Relaxed structures: Ag3In with Cu on 1 of 15 Ag sites and Zn on 2 of 5 In sites

The cell and atoms relaxed within their starting symmetry. The learned potential PET-MAD chose the sites of any additives.

The crystal (Ag14CuIn3Zn2), relaxed in r2SCAN:
{"group": "Cm", "cell": {"a": 16.559, "b": 5.957, "c": 7.154, "beta": 101.23}, "sites": [["Ag", "2a", 0.0981, 0, 0.3969], ["Ag", "2a", 0.2036, 0.5, 0.7792], ["Ag", "2a", 0.3998, 0.5, 0.6223], ["Ag", "2a", 0.4997, 0, 0.0113], ["Ag", "4b", 0.0468, 0.2562, 0.7013], ["Ag", "4b", 0.1576, 0.2515, 0.0937], ["Ag", "4b", 0.26, 0.2434, 0.4752], ["Ag", "4b", 0.3489, 0.2457, 0.9141], ["Ag", "4b", 0.4367, 0.2441, 0.3161], ["Cu", "2a", 0.2981, 0, 0.1865], ["In", "2a", 0.0006, 0, 0.017], ["In", "2a", 0.1003, 0.5, 0.3946], ["In", "2a", 0.2008, 0, 0.7809], ["Zn", "2a", 0.2992, 0.5, 0.1895], ["Zn", "2a", 0.4, 0, 0.621]]}
